Relaxed structures: BeZn4S5

Films of BeZn4S5 with (100) faces were cut to different thicknesses. Each has the bulk's composition, and bare surfaces. Indices refer to the conventional cell of the ordered crystal (I-4m2). On the cubic axes of the simpler crystal in which Be and Zn aren't told apart, (100) is of the type {110}. The in-plane lattice was held at the bulk's, and all atoms relaxed.

BeZn4S5 (I-4m2), relaxed in PBEsol:
{"group": "I-4m2", "cell": {"a": 3.704, "c": 26.449}, "sites": [["Be", "2a", 0, 0, 0], ["S", "2c", 0, 0.5, 0.25], ["S", "4f", 0, 0.5, 0.0418], ["S", "4f", 0, 0.5, 0.6461], ["Zn", "4e", 0, 0, 0.198], ["Zn", "4e", 0, 0, 0.4059]]}

The (100) surface of BeZn4S5 (I-4m2), 3.7 Å film, relaxed in PBEsol:
20
Lattice="3.7046 0 0 0 26.4424 0 0 0 14.8519" pbc="T T F"
S 0 6.797 6.296
S 0 17.317 6.33
S 0 22.715 6.325
S 0 1.328 6.392
S 0 12.317 6.473
Zn 1.852 7.769 7.112
Be 1.852 13.051 7.143
Zn 1.852 23.714 7.098
Zn 1.852 2.313 7.183
Zn 1.852 18.281 7.155
Zn 0 5.06 7.697
Zn 0 15.534 7.669
Zn 0 20.99 7.74
Be 0 26.272 7.709
Zn 0 10.493 7.754
S 1.852 25.538 8.379
S 1.852 4.095 8.522
S 1.852 9.494 8.527
S 1.852 14.549 8.459
S 1.852 20.018 8.556

The (100) surface of BeZn4S5 (I-4m2), 5.6 Å film, relaxed in PBEsol:
30
Lattice="3.7046 0 0 0 26.4424 0 0 0 16.7038" pbc="T T F"
S 0 6.69 6.339
S 0 17.078 6.339
S 0 22.536 6.339
S 0 12.216 6.39
S 0 1.142 6.503
Zn 1.852 7.83 6.847
Zn 1.852 2.318 6.911
Be 1.852 13.043 6.892
Zn 1.852 18.218 6.851
Zn 1.852 23.676 6.851
Be 0 0.115 8.352
S 1.852 4.092 8.352
Zn 0 5.509 8.352
S 1.852 9.548 8.352
Zn 0 10.96 8.352
S 1.852 14.485 8.352
Zn 0 15.902 8.352
S 1.852 19.937 8.352
Zn 0 21.357 8.352
S 1.852 25.401 8.352
Zn 1.852 2.318 9.793
Be 1.852 13.043 9.812
Zn 1.852 7.83 9.857
Zn 1.852 18.218 9.853
Zn 1.852 23.676 9.853
S 0 1.142 10.2
S 0 12.216 10.313
S 0 6.69 10.365
S 0 17.078 10.365
S 0 22.536 10.365

The (100) surface of BeZn4S5 (I-4m2), 7.4 Å film, relaxed in PBEsol:
40
Lattice="3.7046 0 0 0 26.4424 0 0 0 18.5556" pbc="T T F"
S 0 6.796 6.194
S 0 22.426 6.245
S 0 1.105 6.288
S 0 17.008 6.509
S 0 12.332 6.586
Zn 1.852 2.238 6.807
Zn 1.852 23.55 6.81
Zn 1.852 7.848 6.88
Zn 1.852 18.121 7.094
Be 1.852 13.088 7.194
Zn 0 5.431 8.033
Be 0 0.037 8.061
S 1.852 4.04 8.166
Zn 0 21.27 8.221
S 1.852 25.347 8.179
S 1.852 9.486 8.437
Zn 0 10.879 8.365
Zn 0 15.847 8.483
S 1.852 19.895 8.492
S 1.852 14.457 8.709
S 0 1.236 9.847
Zn 1.852 2.626 10.072
S 0 6.674 10.063
S 0 22.707 10.118
Zn 1.852 24.1 10.191
Zn 1.852 8.049 10.335
S 0 12.126 10.376
S 0 17.261 10.389
Be 1.852 13.258 10.494
Zn 1.852 18.653 10.522
Be 0 26.309 11.362
Zn 0 4.9 11.461
Zn 0 10.329 11.746
Zn 0 15.459 11.749
Zn 0 21.069 11.675
S 1.852 3.786 12.047
S 1.852 25.553 11.969
S 1.852 9.205 12.31
S 1.852 14.326 12.268
S 1.852 20.017 12.361
